Relaxed structures: R3m NiS(02-21) on P3221 SiO2(10-10)

3 cells of NiS(02-21) on 4 of SiO2(10-10), with [2-1-10] along [1-210]; the film is strained by +4.5% and +2.9% in the plane and −3.0% along its normal. The learned potential PET-MAD placed the film on the substrate, for up to three pairs of terminations. DFT then relaxed up to 6 Å on each side of the interface, with the rest of the substrate held and the rest of the film rigid, and the same atoms of each slab alone.

The interface (45 Ni, 120 O, 45 S and 60 Si atoms), relaxed in r2SCAN+rVV10:
270
Lattice="-9.748 0 0 -4.874 -10.7655 0 0 0 48" pbc="T T F"
O -10.149 -6.26 7.338
O -5.275 -6.26 7.338
O -5.275 -0.878 7.338
O -0.401 -0.878 7.338
Si -9.779 -7.012 8.589
Si -4.905 -7.012 8.589
Si -9.779 -1.629 8.589
Si -4.905 -1.629 8.589
O -10.487 -8.347 9.131
O -5.613 -8.347 9.131
O -10.487 -2.964 9.131
O -5.613 -2.964 9.131
O -8.673 -6.57 9.685
O -3.799 -6.57 9.685
O -8.673 -1.187 9.685
O -3.799 -1.187 9.685
O -12.494 -9.588 10.275
O -7.62 -9.588 10.275
O -7.62 -4.205 10.275
O -2.746 -4.205 10.275
Si -11.027 -8.972 10.52
Si -6.153 -8.972 10.52
Si -11.027 -3.589 10.52
Si -6.153 -3.589 10.52
Si -8.588 -5.385 10.796
Si -3.714 -5.385 10.796
Si -8.588 -0.003 10.796
Si -3.714 -0.003 10.796
O -10.067 -10.167 11.027
O -5.193 -10.167 11.027
O -10.067 -4.784 11.027
O -5.193 -4.784 11.027
O -11.06 -7.793 11.623
O -6.186 -7.793 11.623
O -6.186 -2.411 11.623
O -1.312 -2.411 11.623
O -8.052 -6.005 12.18
O -3.178 -6.005 12.18
O -8.052 -0.623 12.18
O -3.178 -0.623 12.18
Si -12.003 -7.187 12.783
Si -7.129 -7.187 12.783
Si -7.129 -1.804 12.783
Si -2.255 -1.804 12.783
O -12.946 -8.37 13.347
O -8.072 -8.37 13.347
O -8.072 -2.987 13.347
O -3.198 -2.987 13.347
O -11.078 -6.573 13.948
O -6.204 -6.573 13.948
O -6.204 -1.19 13.948
O -1.33 -1.19 13.948
O -10.093 -9.575 14.516
O -5.219 -9.575 14.516
O -10.093 -4.193 14.516
O -5.219 -4.193 14.516
Si -13.49 -8.971 14.742
Si -8.616 -8.971 14.742
Si -8.616 -3.588 14.742
Si -3.742 -3.588 14.742
Si -11.053 -5.383 15.042
Si -6.179 -5.383 15.042
Si -6.179 0 15.042
Si -1.305 0 15.042
O -12.53 -10.161 15.268
O -7.656 -10.161 15.268
O -7.656 -4.779 15.268
O -2.782 -4.779 15.268
O -8.641 -7.781 15.836
O -3.767 -7.781 15.836
O -8.641 -2.398 15.836
O -3.767 -2.398 15.836
O -10.51 -5.987 16.434
O -5.636 -5.987 16.434
O -5.636 -0.604 16.434
O -0.762 -0.604 16.434
Si -9.575 -7.177 17.003
Si -4.701 -7.177 17.003
Si -9.575 -1.794 17.003
Si -4.701 -1.794 17.003
O -10.51 -8.367 17.571
O -5.636 -8.367 17.571
O -10.51 -2.984 17.571
O -5.636 -2.984 17.571
O -8.641 -6.573 18.169
O -3.767 -6.573 18.169
O -8.641 -1.19 18.169
O -3.767 -1.19 18.169
O -12.53 -9.575 18.737
O -7.656 -9.575 18.737
O -7.656 -4.193 18.737
O -2.782 -4.193 18.737
Si -11.053 -8.971 18.963
Si -6.179 -8.971 18.963
Si -11.053 -3.588 18.963
Si -6.179 -3.588 18.963
Si -8.616 -5.383 19.263
Si -3.742 -5.383 19.263
Si -8.616 0 19.263
Si -3.742 0 19.263
O -10.093 -10.161 19.489
O -5.219 -10.161 19.489
O -10.093 -4.779 19.489
O -5.219 -4.779 19.489
O -11.078 -7.781 20.057
O -6.204 -7.781 20.057
O -6.204 -2.398 20.057
O -1.33 -2.398 20.057
O -8.073 -5.987 20.655
O -3.199 -5.987 20.655
O -8.073 -0.604 20.655
O -3.199 -0.604 20.655
Si -12.012 -7.177 21.224
Si -7.138 -7.177 21.224
Si -7.138 -1.794 21.224
Si -2.264 -1.794 21.224
O -12.947 -8.367 21.792
O -8.073 -8.367 21.792
O -8.073 -2.984 21.792
O -3.199 -2.984 21.792
O -11.078 -6.573 22.39
O -6.204 -6.573 22.39
O -6.204 -1.19 22.39
O -1.33 -1.19 22.39
O -10.093 -9.575 22.958
O -5.219 -9.575 22.958
O -10.093 -4.193 22.958
O -5.219 -4.193 22.958
Si -13.49 -8.971 23.184
Si -8.616 -8.971 23.184
Si -8.616 -3.588 23.184
Si -3.742 -3.588 23.184
Si -11.035 -10.755 23.467
Si -11.037 -5.382 23.486
Si -6.178 -5.402 23.5
Si -1.308 -0.001 23.469
O -12.521 -10.166 23.72
O -7.648 -10.153 23.698
O -7.64 -4.762 23.724
O -2.781 -4.796 23.687
O -3.729 -7.748 24.265
O -8.763 -2.433 24.257
O -8.728 -7.874 24.415
O -3.713 -2.47 24.354
O -0.811 -0.645 24.845
O -5.386 -0.503 24.768
O -5.742 -6.149 24.869
O -10.404 -5.891 24.873
Si -9.694 -1.861 25.431
Si -4.655 -1.748 25.441
Si -4.612 -7.144 25.487
Si -9.54 -7.059 25.584
O -5.869 -2.749 25.853
O -10.61 -2.927 26.215
O -5.137 -8.463 26.275
O -10.666 -7.902 26.394
O -8.556 -1.314 26.391
O -3.816 -6.144 26.492
O -8.541 -6.454 26.741
O -3.778 -1.316 26.748
O -11.479 -10.297 26.75
O -6.489 -10.583 27.202
O -8.947 -9.539 27.236
O -7.84 -4.024 27.253
Si -6.469 -3.2 27.273
Si -10.529 -9.155 27.407
Si -7.732 -0.442 27.401
Si -5.378 -9.426 27.569
O -2.795 -3.971 27.611
Si -3.16 -0.053 27.57
Si -3.948 -5.079 27.704
Si -11 -3.448 27.715
O -5.358 -4.264 27.806
Si -8.606 -5.317 27.923
O -13.726 -10.202 28.038
O -10.166 -4.825 28.057
O -6.811 -1.733 28.099
O -6 -8.519 28.718
O -1.061 -2.328 28.838
O -11.013 -9.068 28.921
S -3.811 -6.327 29.452
S -3.377 -0.104 29.768
Ni -11.605 -5.76 30.123
Ni -6.571 -2.09 30.062
Ni -6.597 -9.409 30.222
S -9.85 -6.871 30.369
Ni -8.045 -5.624 30.367
S -8.21 -3.422 30.354
S -4.928 -3.341 30.486
Ni -10.22 -9.113 30.6
Ni -10.178 -2.176 30.646
S -4.927 -10.604 30.655
Ni -5.366 -5.517 30.766
Ni -3.047 -2.199 30.79
Ni -12.807 -9.67 31.03
S -6.639 -7.373 31.156
S -11.533 -3.974 31.244
S -6.37 -0.341 31.219
Ni -11.206 -7.386 32.048
Ni -6.616 -3.858 31.976
Ni -1.511 -0.313 32.143
S -9.685 -8.868 32.713
S -12.996 -8.454 32.74
S -8.21 -5.221 32.743
S -9.682 -1.812 32.755
S -3.243 -1.469 32.836
S -4.968 -5.142 32.884
Ni -7.746 -7.499 33.101
Ni -5.25 -7.436 33.067
Ni -10.169 -4.005 33.132
Ni -7.738 -0.52 33.104
Ni -5.21 -0.384 33.139
Ni -2.919 -4.024 33.154
S -6.453 -9.376 33.574
S -11.363 -5.835 33.615
S -6.517 -2.278 33.624
Ni -11.43 -9.365 34.338
Ni -6.53 -5.753 34.44
Ni -1.675 -2.187 34.4
S -13.03 -10.687 35.254
S -9.78 -10.697 35.258
S -8.156 -7.098 35.254
S -4.906 -7.108 35.258
S -9.78 -3.519 35.258
S -3.282 -3.51 35.254
Ni -7.792 -9.5 35.52
Ni -5.263 -9.506 35.522
Ni -10.137 -5.917 35.522
Ni -2.918 -5.912 35.52
Ni -7.792 -2.323 35.52
Ni -5.263 -2.329 35.522
S -11.405 -7.739 36.021
S -6.531 -4.151 36.021
S -1.657 -0.562 36.021
Ni -6.531 -7.695 36.766
Ni -11.405 -4.106 36.766
Ni -6.531 -0.518 36.766
S -8.123 -9.027 37.668
S -4.938 -9.028 37.671
S -9.812 -5.44 37.671
S -3.249 -5.439 37.668
S -8.123 -1.85 37.668
S -4.938 -1.851 37.671
Ni -12.693 -7.826 37.973
Ni -10.116 -7.825 37.974
Ni -7.819 -4.238 37.973
Ni -5.242 -4.237 37.974
Ni -2.945 -0.649 37.973
Ni -0.368 -0.648 37.974
S -11.405 -9.625 38.285
S -6.531 -6.036 38.285
S -1.657 -2.448 38.285
Ni -6.531 -9.662 39.286
Ni -11.405 -6.073 39.286
Ni -6.531 -2.485 39.286
Ni -12.686 -9.891 40.023
Ni -10.126 -9.888 40.026
Ni -7.812 -6.302 40.023
Ni -5.252 -6.299 40.026
Ni -10.126 -2.711 40.026
Ni -2.938 -2.714 40.023
S -13.082 -7.422 40.138
S -9.728 -7.423 40.14
S -8.208 -3.834 40.138
S -4.854 -3.835 40.14
S -9.728 -0.246 40.14
S -3.334 -0.245 40.138
S -6.53 -7.897 40.642
S -11.404 -4.309 40.642
S -6.53 -0.72 40.642

The strained slab of R3m NiS(02-21) alone (45 Ni and 45 S atoms), relaxed in r2SCAN+rVV10:
90
Lattice="-9.748 0 0 -4.874 -10.7655 0 0 0 24" pbc="T T F"
S -9.089 -7.301 6.588
S -4.215 -3.713 6.588
S -9.089 -0.124 6.587
S -7.553 -10.256 7.042
S -12.427 -6.668 7.042
S -7.553 -3.079 7.042
Ni -5.564 -9.428 7.22
Ni -10.438 -5.84 7.221
Ni -5.564 -2.251 7.221
Ni -9.426 -9.211 7.522
Ni -4.552 -5.623 7.522
Ni -9.426 -2.034 7.522
Ni -12.619 -9.716 7.688
S -5.901 -7.342 7.673
Ni -7.744 -6.128 7.689
S -10.775 -3.753 7.673
Ni -2.87 -2.539 7.689
S -5.902 -0.164 7.673
Ni -11.47 -7.469 8.79
Ni -6.596 -3.881 8.79
Ni -1.722 -0.292 8.79
S -13.057 -8.76 9.568
S -9.804 -8.635 9.617
S -8.183 -5.172 9.568
S -4.93 -5.046 9.616
S -3.309 -1.583 9.568
S -9.804 -1.458 9.616
Ni -5.309 -7.437 9.843
Ni -10.183 -3.848 9.843
Ni -5.309 -0.26 9.843
Ni -7.904 -7.422 9.915
Ni -3.03 -3.833 9.915
Ni -7.904 -0.245 9.915
S -6.587 -9.308 10.302
S -11.461 -5.719 10.302
S -6.587 -2.131 10.302
Ni -11.455 -9.269 11.179
Ni -6.581 -5.68 11.179
Ni -1.707 -2.092 11.179
S -13.082 -10.605 12.01
S -9.832 -10.615 12.014
S -8.208 -7.016 12.01
S -4.958 -7.026 12.014
S -9.832 -3.438 12.014
S -3.334 -3.428 12.01
Ni -7.845 -9.419 12.276
Ni -5.315 -9.424 12.278
Ni -10.189 -5.836 12.278
Ni -2.971 -5.83 12.276
Ni -7.844 -2.242 12.276
Ni -5.315 -2.247 12.278
S -11.457 -7.658 12.777
S -6.583 -4.069 12.777
S -1.709 -0.481 12.777
Ni -6.583 -7.613 13.522
Ni -11.457 -4.024 13.522
Ni -6.583 -0.436 13.522
S -8.175 -8.945 14.425
S -4.99 -8.947 14.427
S -9.864 -5.358 14.427
S -3.301 -5.357 14.425
S -8.175 -1.768 14.425
S -4.99 -1.769 14.427
Ni -12.745 -7.745 14.729
Ni -10.168 -7.743 14.73
Ni -7.871 -4.156 14.729
Ni -5.294 -4.155 14.73
Ni -2.997 -0.568 14.729
Ni -0.42 -0.566 14.73
S -11.457 -9.543 15.042
S -6.583 -5.954 15.042
S -1.709 -2.366 15.042
Ni -6.583 -9.58 16.043
Ni -11.457 -5.991 16.043
Ni -6.583 -2.403 16.043
Ni -12.738 -9.809 16.779
Ni -10.178 -9.806 16.782
Ni -7.864 -6.221 16.779
Ni -5.304 -6.217 16.782
Ni -10.178 -2.629 16.782
Ni -2.99 -2.632 16.779
S -9.78 -7.342 16.896
S -3.386 -7.34 16.895
S -8.26 -3.752 16.895
S -4.906 -3.753 16.896
S -9.78 -0.165 16.896
S -3.386 -0.164 16.895
S -6.582 -7.816 17.398
S -11.456 -4.227 17.398
S -6.582 -0.639 17.398

The interface (45 Ni, 120 O, 45 S and 60 Si atoms), relaxed in r2SCAN+rVV10:
270
Lattice="-9.748 0 0 -4.874 -10.7655 0 0 0 46.08" pbc="T T F"
O -8.764 -6.82 6.907
O -3.89 -6.82 6.907
O -8.764 -1.437 6.907
O -3.89 -1.437 6.907
O -11.87 -10.005 7.145
O -6.995 -10.005 7.145
O -6.995 -4.622 7.145
O -2.122 -4.622 7.145
Si -8.28 -5.601 7.696
Si -3.406 -5.601 7.696
Si -8.28 -0.218 7.696
Si -3.406 -0.218 7.696
Si -10.784 -9.182 7.914
Si -5.91 -9.182 7.914
Si -10.784 -3.799 7.914
Si -5.91 -3.799 7.914
O -9.342 -9.734 8.002
O -4.468 -9.734 8.002
O -9.342 -4.351 8.002
O -4.468 -4.351 8.002
O -11.064 -7.964 8.858
O -6.19 -7.964 8.858
O -6.19 -2.581 8.858
O -1.316 -2.581 8.858
O -7.778 -5.902 9.26
O -2.904 -5.902 9.26
O -7.778 -0.52 9.26
O -2.904 -0.52 9.26
Si -11.986 -7.179 9.955
Si -7.112 -7.179 9.955
Si -7.112 -1.796 9.955
Si -2.238 -1.796 9.955
O -12.996 -8.296 10.53
O -8.122 -8.296 10.53
O -8.122 -2.913 10.53
O -3.248 -2.913 10.53
O -11.05 -6.605 11.142
O -6.176 -6.605 11.142
O -6.176 -1.223 11.142
O -1.302 -1.223 11.142
O -10.09 -9.585 11.665
O -5.216 -9.585 11.665
O -10.09 -4.202 11.665
O -5.216 -4.202 11.665
Si -13.493 -8.963 11.91
Si -8.619 -8.963 11.91
Si -8.619 -3.581 11.91
Si -3.745 -3.581 11.91
Si -11.053 -5.383 12.211
Si -6.179 -5.383 12.211
Si -6.179 0 12.211
Si -1.305 0 12.211
O -12.53 -10.161 12.437
O -7.656 -10.161 12.437
O -7.656 -4.779 12.437
O -2.782 -4.779 12.437
O -8.641 -7.781 13.005
O -3.767 -7.781 13.005
O -8.641 -2.398 13.005
O -3.767 -2.398 13.005
O -10.51 -5.987 13.603
O -5.636 -5.987 13.603
O -5.636 -0.604 13.603
O -0.762 -0.604 13.603
Si -9.575 -7.177 14.171
Si -4.701 -7.177 14.171
Si -9.575 -1.794 14.171
Si -4.701 -1.794 14.171
O -10.51 -8.367 14.739
O -5.636 -8.367 14.739
O -10.51 -2.984 14.739
O -5.636 -2.984 14.739
O -8.641 -6.573 15.337
O -3.767 -6.573 15.337
O -8.641 -1.19 15.337
O -3.767 -1.19 15.337
O -12.53 -9.575 15.906
O -7.656 -9.575 15.906
O -7.656 -4.193 15.906
O -2.782 -4.193 15.906
Si -11.053 -8.971 16.131
Si -6.179 -8.971 16.131
Si -11.053 -3.588 16.131
Si -6.179 -3.588 16.131
Si -8.616 -5.383 16.432
Si -3.742 -5.383 16.432
Si -8.616 0 16.432
Si -3.742 0 16.432
O -10.093 -10.161 16.657
O -5.219 -10.161 16.657
O -10.093 -4.779 16.657
O -5.219 -4.779 16.657
O -11.078 -7.781 17.226
O -6.204 -7.781 17.226
O -6.204 -2.398 17.226
O -1.33 -2.398 17.226
O -8.073 -5.987 17.824
O -3.199 -5.987 17.824
O -8.073 -0.604 17.824
O -3.199 -0.604 17.824
Si -12.012 -7.177 18.392
Si -7.138 -7.177 18.392
Si -7.138 -1.794 18.392
Si -2.264 -1.794 18.392
O -12.947 -8.367 18.96
O -8.073 -8.367 18.96
O -8.073 -2.984 18.96
O -3.199 -2.984 18.96
O -11.078 -6.573 19.558
O -6.204 -6.573 19.558
O -6.204 -1.19 19.558
O -1.33 -1.19 19.558
O -10.093 -9.575 20.127
O -5.219 -9.575 20.127
O -10.093 -4.193 20.127
O -5.219 -4.193 20.127
Si -13.49 -8.971 20.352
Si -8.616 -8.971 20.352
Si -8.616 -3.588 20.352
Si -3.742 -3.588 20.352
Si -11.053 -5.383 20.653
Si -6.179 -5.383 20.653
Si -6.179 0 20.653
Si -1.305 0 20.653
O -12.53 -10.161 20.878
O -7.656 -10.161 20.878
O -7.656 -4.779 20.878
O -2.782 -4.779 20.878
O -8.641 -7.781 21.447
O -3.767 -7.781 21.447
O -8.641 -2.398 21.447
O -3.767 -2.398 21.447
O -10.529 -6.024 22.04
O -5.64 -6.009 22.042
O -5.601 -0.562 22.044
O -0.718 -0.553 22.046
Si -9.638 -7.252 22.605
Si -4.683 -7.18 22.626
Si -9.563 -1.767 22.607
Si -4.669 -1.752 22.619
O -10.553 -2.937 23.087
O -5.652 -2.913 23.139
O -10.588 -8.412 23.227
O -5.564 -8.358 23.295
O -3.689 -6.572 23.736
O -8.694 -6.708 23.787
O -3.761 -1.145 23.812
O -7.734 -4.254 23.91
O -8.698 -1.241 23.864
O -2.862 -4.094 24.032
O -7.563 -9.576 24.412
Si -6.292 -3.69 24.381
Si -11.125 -3.599 24.425
O -12.465 -9.75 24.528
Si -11.051 -9.001 24.67
Si -6.108 -8.946 24.698
Si -8.654 -5.355 24.652
Si -3.749 -5.27 24.697
Si -8.551 -10.734 24.937
O -5.301 -4.872 24.855
O -10.149 -4.803 24.892
Si -8.617 -0.117 25.027
O -10.008 -10.111 25.198
O -5.156 -10.138 25.25
O -6.548 -2.672 25.599
O -1.426 -2.523 25.646
O -11.213 -7.803 25.743
O -6.208 -7.726 25.778
O -7.93 -5.719 26.037
O -2.999 -5.663 26.058
O -3.113 -0.623 26.313
O -8.169 -0.859 26.428
Si -2.663 -2.148 26.631
Si -7.405 -7.101 26.687
O -3.832 -3.209 26.657
Si -12.009 -6.875 26.786
Si -7.4 -2.235 26.877
O -8.522 -8.155 27.067
O -8.358 -3.343 27.565
O -13.132 -7.587 27.701
S -10.644 -6.124 28.325
S -5.586 -9.413 28.389
Ni -4.027 -3.487 28.539
S -5.854 -2.176 28.5
S -6.833 -6.274 28.701
S -1.988 -2.313 28.737
Ni -8.889 -7.33 28.775
Ni -9.052 -0.046 28.987
S -11.969 -9.857 29.064
Ni -9.789 -3.678 29.124
Ni -4.871 -7.401 29.17
Ni -7.345 -3.782 29.189
Ni -12.14 -7.565 29.317
Ni -6.952 -10.721 29.408
Ni -5.237 -0.205 29.42
S -8.648 -9.288 29.721
S -3.84 -5.34 29.745
S -8.637 -1.909 29.942
Ni -8.377 -5.669 30.539
Ni -3.458 -1.962 30.5
Ni -13.248 -9.164 30.722
S -10.096 -4.43 31.166
S -5.222 -7.886 31.294
S -6.818 -4.212 31.275
S -11.641 -7.739 31.374
S -5.139 -0.857 31.463
S -1.963 -0.661 31.475
Ni -7.18 -9.143 31.641
Ni -12.093 -5.466 31.609
Ni -9.688 -9.13 31.678
Ni -4.886 -5.396 31.692
Ni -7.241 -1.914 31.704
Ni -9.778 -1.822 31.76
S -8.392 -7.247 32.109
S -3.483 -3.593 32.117
S -8.403 -0.013 32.211
Ni -3.616 -7.244 32.917
Ni -8.496 -3.709 32.914
Ni -3.581 -0.107 33.019
S -10.089 -9.525 33.819
S -6.838 -9.516 33.823
S -11.712 -5.927 33.823
S -5.215 -5.937 33.819
S -10.089 -2.348 33.819
S -6.838 -2.339 33.823
Ni -12.07 -10.706 34.087
Ni -4.851 -10.712 34.086
Ni -9.725 -7.123 34.086
Ni -7.196 -7.118 34.087
Ni -4.851 -3.535 34.086
Ni -2.322 -3.529 34.087
S -13.338 -8.884 34.587
S -8.464 -5.296 34.587
S -3.59 -1.707 34.587
Ni -8.464 -8.929 35.332
Ni -3.59 -5.34 35.332
Ni -8.464 -1.752 35.332
S -10.056 -7.596 36.234
S -6.871 -7.595 36.236
S -5.182 -4.008 36.234
S -1.997 -4.007 36.236
S -6.871 -0.418 36.236
S -0.308 -0.419 36.234
Ni -12.048 -8.799 36.539
Ni -4.878 -8.797 36.539
Ni -9.752 -5.209 36.539
Ni -7.174 -5.21 36.539
Ni -4.878 -1.62 36.539
Ni -2.3 -1.621 36.539
S -8.464 -10.588 36.851
S -3.59 -6.999 36.851
S -8.464 -3.41 36.851
Ni -13.338 -10.55 37.852
Ni -8.464 -6.962 37.852
Ni -3.59 -3.373 37.852
Ni -9.744 -10.321 38.589
Ni -7.185 -10.324 38.592
Ni -12.059 -6.736 38.592
Ni -4.87 -6.733 38.589
Ni -9.744 -3.144 38.589
Ni -7.185 -3.147 38.592
S -11.661 -9.2 38.706
S -5.267 -9.201 38.704
S -10.141 -5.613 38.704
S -6.787 -5.612 38.706
S -5.267 -2.024 38.704
S -1.913 -2.023 38.706
S -8.463 -8.726 39.208
S -3.589 -5.138 39.208
S -8.463 -1.549 39.208
